Relaxed structures: Pm-3m ZrRh3(100) on P-3m1 SnSe2(0001)

5 cells of ZrRh3(100) on 6 of SnSe2(0001), with [010] along [11-20]; the film is strained by +1.6% and −2.2% in the plane and +0.5% along its normal. The learned potential PET-MAD placed the film on the substrate, for up to three pairs of terminations. DFT then relaxed up to 6 Å on each side of the interface, with the rest of the substrate held and the rest of the film rigid, and the same atoms of each slab alone.

The interface (45 Rh, 48 Se, 24 Sn and 15 Zr atoms), relaxed in r2SCAN+rVV10:
132
Lattice="3.8345 0 0 0 19.9247 0 0 0 48" pbc="T T F"
Se 1.925 1.112 6.875
Se 0.008 4.433 6.875
Se 1.925 7.754 6.875
Se 0.008 11.075 6.875
Se 1.925 14.395 6.875
Se 0.008 17.716 6.875
Sn 0.008 0.003 8.442
Sn 1.925 3.324 8.442
Sn 0.008 6.645 8.442
Sn 1.925 9.966 8.442
Sn 0.008 13.286 8.442
Sn 1.925 16.607 8.442
Se 0.005 2.217 10.016
Se 1.922 5.537 10.016
Se 0.005 8.858 10.016
Se 1.922 12.179 10.016
Se 0.005 15.5 10.016
Se 1.922 18.82 10.016
Se 1.917 1.107 13.049
Se 0 4.428 13.049
Se 1.917 7.749 13.049
Se 0 11.069 13.049
Se 1.917 14.39 13.049
Se 0 17.711 13.049
Sn 0 0 14.624
Sn 1.917 3.321 14.624
Sn 0 6.642 14.624
Sn 1.917 9.962 14.624
Sn 0 13.283 14.624
Sn 1.917 16.604 14.624
Se 0 2.214 16.2
Se 1.917 5.535 16.2
Se 0 8.855 16.2
Se 1.917 12.176 16.2
Se 0 15.497 16.2
Se 1.917 18.818 16.2
Se 1.917 1.107 19.269
Se 0 4.428 19.269
Se 1.917 7.749 19.269
Se 0 11.069 19.269
Se 1.917 14.39 19.269
Se 0 17.711 19.269
Sn 0 0 20.845
Sn 1.917 3.321 20.845
Sn 0 6.642 20.845
Sn 1.917 9.962 20.845
Sn 0 13.283 20.845
Sn 1.917 16.604 20.845
Se 0 2.214 22.42
Se 1.917 5.535 22.42
Se 0 8.855 22.42
Se 1.917 12.176 22.42
Se 0 15.497 22.42
Se 1.917 18.818 22.42
Se 0.007 11.034 25.139
Se 1.935 14.372 25.223
Se 1.934 7.736 25.533
Se 0.011 4.493 25.635
Se 1.942 1.067 25.68
Se 0.024 17.704 25.712
Sn 0.018 13.211 26.735
Sn 1.924 10.105 26.793
Sn 1.941 16.369 27.048
Sn 1.929 3.349 27.157
Sn 0.017 6.74 27.178
Sn 0.025 0.003 27.286
Se 1.968 18.046 29.709
Se 0.051 15.377 29.805
Se 1.967 12.873 29.87
Se 1.97 1.532 30.029
Se 1.969 5.373 30.013
Se 1.972 9.212 30.029
Rh 0.051 17.379 31.124
Rh 0.051 13.297 31.327
Rh 1.968 15.238 31.301
Rh 0.053 1.449 31.532
Rh 1.97 3.424 31.497
Rh 0.052 5.369 31.511
Rh 1.97 7.318 31.497
Rh 0.053 9.299 31.516
Rh 1.969 11.219 31.509
Rh 1.97 19.474 31.535
Rh 1.969 17.309 33.323
Zr 0.053 7.35 33.448
Zr 0.052 11.328 33.44
Rh 1.969 13.354 33.388
Zr 0.052 15.342 33.4
Zr 0.052 19.317 33.438
Rh 1.97 1.393 33.52
Zr 0.053 3.389 33.451
Rh 1.97 5.37 33.503
Rh 1.97 9.331 33.508
Rh 1.97 15.335 35.347
Rh 0.053 1.386 35.415
Rh 1.97 3.385 35.436
Rh 0.053 5.368 35.427
Rh 1.97 7.353 35.437
Rh 0.053 9.353 35.411
Rh 1.97 11.366 35.395
Rh 0.052 13.349 35.378
Rh 0.052 17.313 35.369
Rh 1.97 19.289 35.383
Zr 0.052 3.376 37.344
Zr 0.052 7.361 37.344
Zr 0.052 11.346 37.344
Zr 0.052 15.331 37.344
Zr 0.052 19.316 37.344
Rh 1.971 1.383 37.362
Rh 1.971 5.368 37.362
Rh 1.971 9.353 37.362
Rh 1.971 13.338 37.362
Rh 1.971 17.323 37.362
Rh 0.053 1.382 39.339
Rh 1.97 3.375 39.332
Rh 0.053 5.367 39.339
Rh 1.97 7.36 39.332
Rh 0.053 9.352 39.339
Rh 1.97 11.345 39.332
Rh 0.053 13.337 39.339
Rh 1.97 15.33 39.332
Rh 0.053 17.322 39.339
Rh 1.97 19.315 39.332
Zr 0.054 3.375 41.191
Zr 0.054 7.36 41.191
Zr 0.054 11.345 41.191
Zr 0.054 15.33 41.191
Zr 0.054 19.315 41.191
Rh 1.971 1.382 41.262
Rh 1.971 5.367 41.262
Rh 1.971 9.352 41.262
Rh 1.971 13.337 41.262
Rh 1.971 17.322 41.262

The strained slab of Pm-3m ZrRh3(100) alone (45 Rh and 15 Zr atoms), relaxed in r2SCAN+rVV10:
60
Lattice="3.8345 0 0 0 19.9247 0 0 0 23.04" pbc="T T F"
Rh 0.064 1.387 6.641
Rh 1.981 3.379 6.643
Rh 0.064 5.372 6.641
Rh 1.981 7.364 6.643
Rh 0.064 9.357 6.641
Rh 1.981 11.349 6.643
Rh 0.064 13.342 6.641
Rh 1.981 15.334 6.643
Rh 0.064 17.327 6.641
Rh 1.981 19.319 6.643
Zr 0.064 3.38 8.519
Zr 0.064 7.365 8.519
Zr 0.064 11.35 8.519
Zr 0.064 15.335 8.52
Zr 0.064 19.32 8.519
Rh 1.981 1.387 8.553
Rh 1.981 5.372 8.553
Rh 1.981 9.357 8.553
Rh 1.981 13.342 8.553
Rh 1.981 17.327 8.553
Rh 0.064 1.387 10.494
Rh 1.981 3.38 10.483
Rh 0.064 5.372 10.494
Rh 1.981 7.365 10.483
Rh 0.064 9.357 10.494
Rh 1.981 11.35 10.483
Rh 0.064 13.342 10.494
Rh 1.981 15.335 10.483
Rh 0.064 17.327 10.494
Rh 1.981 19.32 10.483
Zr 0.063 3.38 12.44
Zr 0.063 7.365 12.44
Zr 0.063 11.35 12.44
Zr 0.063 15.335 12.44
Zr 0.063 19.32 12.44
Rh 1.982 1.387 12.458
Rh 1.982 5.372 12.458
Rh 1.982 9.357 12.458
Rh 1.982 13.342 12.458
Rh 1.982 17.327 12.458
Rh 0.064 1.386 14.434
Rh 1.981 3.379 14.427
Rh 0.064 5.371 14.434
Rh 1.981 7.364 14.427
Rh 0.064 9.356 14.434
Rh 1.981 11.349 14.427
Rh 0.064 13.341 14.434
Rh 1.981 15.334 14.427
Rh 0.064 17.326 14.434
Rh 1.981 19.319 14.427
Zr 0.066 3.379 16.286
Zr 0.066 7.364 16.286
Zr 0.066 11.349 16.286
Zr 0.066 15.334 16.286
Zr 0.066 19.319 16.286
Rh 1.983 1.386 16.358
Rh 1.983 5.371 16.358
Rh 1.983 9.356 16.358
Rh 1.983 13.341 16.358
Rh 1.983 17.326 16.358

The interface (45 Rh, 48 Se, 24 Sn and 15 Zr atoms), relaxed in r2SCAN+rVV10:
132
Lattice="3.8345 0 0 0 19.9247 0 0 0 48" pbc="T T F"
Se 1.925 1.112 6.864
Se 0.008 4.433 6.864
Se 1.925 7.754 6.864
Se 0.008 11.075 6.864
Se 1.925 14.395 6.864
Se 0.008 17.716 6.864
Sn 0.008 0.003 8.431
Sn 1.925 3.324 8.431
Sn 0.008 6.645 8.431
Sn 1.925 9.966 8.431
Sn 0.008 13.286 8.431
Sn 1.925 16.607 8.431
Se 0.005 2.217 10.005
Se 1.922 5.537 10.005
Se 0.005 8.858 10.005
Se 1.922 12.179 10.005
Se 0.005 15.5 10.005
Se 1.922 18.82 10.005
Se 1.917 1.107 13.038
Se 0 4.428 13.038
Se 1.917 7.749 13.038
Se 0 11.069 13.038
Se 1.917 14.39 13.038
Se 0 17.711 13.038
Sn 0 0 14.613
Sn 1.917 3.321 14.613
Sn 0 6.642 14.613
Sn 1.917 9.962 14.613
Sn 0 13.283 14.613
Sn 1.917 16.604 14.613
Se 0 2.214 16.189
Se 1.917 5.535 16.189
Se 0 8.855 16.189
Se 1.917 12.176 16.189
Se 0 15.497 16.189
Se 1.917 18.818 16.189
Se 1.917 1.107 19.258
Se 0 4.428 19.258
Se 1.917 7.749 19.258
Se 0 11.069 19.258
Se 1.917 14.39 19.258
Se 0 17.711 19.258
Sn 0 0 20.834
Sn 1.917 3.321 20.834
Sn 0 6.642 20.834
Sn 1.917 9.962 20.834
Sn 0 13.283 20.834
Sn 1.917 16.604 20.834
Se 0 2.214 22.409
Se 1.917 5.535 22.409
Se 0 8.855 22.409
Se 1.917 12.176 22.409
Se 0 15.497 22.409
Se 1.917 18.818 22.409
Se 3.826 4.393 25.092
Se 1.91 7.724 25.113
Se 1.906 1.111 25.455
Se 1.905 14.322 25.535
Se 3.824 17.749 25.533
Se 3.823 11.038 25.581
Sn 3.827 6.594 26.648
Sn 1.908 3.477 26.747
Sn 1.906 9.723 26.945
Sn 1.907 16.575 27.003
Sn 3.823 0.096 27.084
Sn 3.822 13.236 27.151
Se 1.901 1.898 29.544
Se 1.901 11.466 29.493
Se 3.818 4.828 29.743
Se 3.818 8.503 29.734
Se 1.901 14.784 29.794
Se 1.901 18.483 29.785
Zr 3.818 2.643 31.343
Zr 3.818 10.69 31.315
Rh 1.901 0.552 31.54
Rh 1.901 4.679 31.47
Rh 1.901 8.648 31.464
Rh 1.901 12.777 31.525
Rh 1.901 16.629 31.527
Zr 3.818 6.664 31.62
Zr 3.818 14.682 31.662
Zr 3.818 18.571 31.657
Rh 1.901 2.651 33.346
Rh 1.901 10.678 33.33
Rh 3.818 0.698 33.44
Rh 3.818 4.615 33.395
Rh 3.818 8.716 33.388
Rh 3.818 12.623 33.432
Rh 1.901 6.663 33.458
Rh 1.901 14.655 33.52
Rh 3.818 16.625 33.515
Rh 1.901 18.593 33.521
Rh 1.901 0.699 35.428
Zr 3.818 2.693 35.395
Rh 1.901 4.668 35.406
Zr 3.818 6.665 35.418
Rh 1.901 8.659 35.402
Zr 3.818 10.632 35.39
Rh 1.901 12.622 35.423
Zr 3.818 14.612 35.449
Zr 3.818 18.634 35.45
Rh 1.901 16.623 35.475
Rh 3.818 0.685 37.383
Rh 1.901 2.677 37.373
Rh 3.818 4.67 37.383
Rh 1.901 6.662 37.373
Rh 3.818 8.655 37.383
Rh 1.901 10.647 37.373
Rh 3.818 12.64 37.383
Rh 1.901 14.632 37.373
Rh 3.818 16.625 37.383
Rh 1.901 18.616 37.373
Zr 3.818 2.68 39.334
Zr 3.818 6.665 39.334
Zr 3.818 10.65 39.334
Zr 3.818 14.635 39.334
Zr 3.818 18.62 39.334
Rh 1.901 0.686 39.353
Rh 1.901 4.671 39.353
Rh 1.901 8.656 39.353
Rh 1.901 12.641 39.353
Rh 1.901 16.625 39.353
Rh 3.82 0.685 41.194
Rh 1.903 2.673 41.183
Rh 3.82 4.67 41.194
Rh 1.903 6.658 41.183
Rh 3.82 8.655 41.194
Rh 1.903 10.643 41.183
Rh 3.82 12.64 41.194
Rh 1.903 14.628 41.183
Rh 3.82 16.625 41.194
Rh 1.903 18.613 41.183

The strained slab of Pm-3m ZrRh3(100) alone (45 Rh and 15 Zr atoms), relaxed in r2SCAN+rVV10:
60
Lattice="3.8345 0 0 0 19.9247 0 0 0 23.04" pbc="T T F"
Rh 1.901 0.681 6.686
Rh 1.901 4.666 6.686
Rh 1.901 8.651 6.686
Rh 1.901 12.636 6.686
Rh 1.901 16.621 6.686
Zr 3.819 2.674 6.75
Zr 3.819 6.659 6.75
Zr 3.819 10.644 6.75
Zr 3.819 14.629 6.75
Zr 3.819 18.613 6.75
Rh 3.819 0.681 8.61
Rh 1.901 2.674 8.608
Rh 3.819 4.666 8.61
Rh 1.901 6.659 8.608
Rh 3.819 8.651 8.61
Rh 1.901 10.643 8.608
Rh 3.819 12.636 8.61
Rh 1.901 14.628 8.608
Rh 3.819 16.621 8.61
Rh 1.901 18.613 8.608
Rh 1.901 0.681 10.608
Zr 3.818 2.674 10.564
Rh 1.901 4.666 10.608
Zr 3.818 6.659 10.564
Rh 1.901 8.651 10.608
Zr 3.818 10.644 10.564
Rh 1.901 12.636 10.608
Zr 3.818 14.629 10.564
Rh 1.901 16.621 10.608
Zr 3.818 18.614 10.564
Rh 3.819 0.682 12.546
Rh 1.901 2.673 12.536
Rh 3.819 4.667 12.546
Rh 1.901 6.658 12.536
Rh 3.819 8.652 12.546
Rh 1.901 10.643 12.536
Rh 3.819 12.637 12.546
Rh 1.901 14.628 12.536
Rh 3.819 16.622 12.546
Rh 1.901 18.613 12.536
Rh 1.902 0.682 14.517
Zr 3.819 2.677 14.497
Rh 1.902 4.667 14.517
Zr 3.819 6.662 14.497
Rh 1.902 8.652 14.517
Zr 3.819 10.647 14.497
Rh 1.902 12.637 14.517
Zr 3.819 14.632 14.497
Rh 1.902 16.622 14.517
Zr 3.819 18.616 14.497
Rh 1.903 2.67 16.346
Rh 1.903 6.655 16.346
Rh 1.903 10.64 16.346
Rh 1.903 14.624 16.346
Rh 1.903 18.609 16.346
Rh 3.82 0.682 16.356
Rh 3.82 4.667 16.356
Rh 3.82 8.652 16.356
Rh 3.82 12.637 16.356
Rh 3.82 16.622 16.356
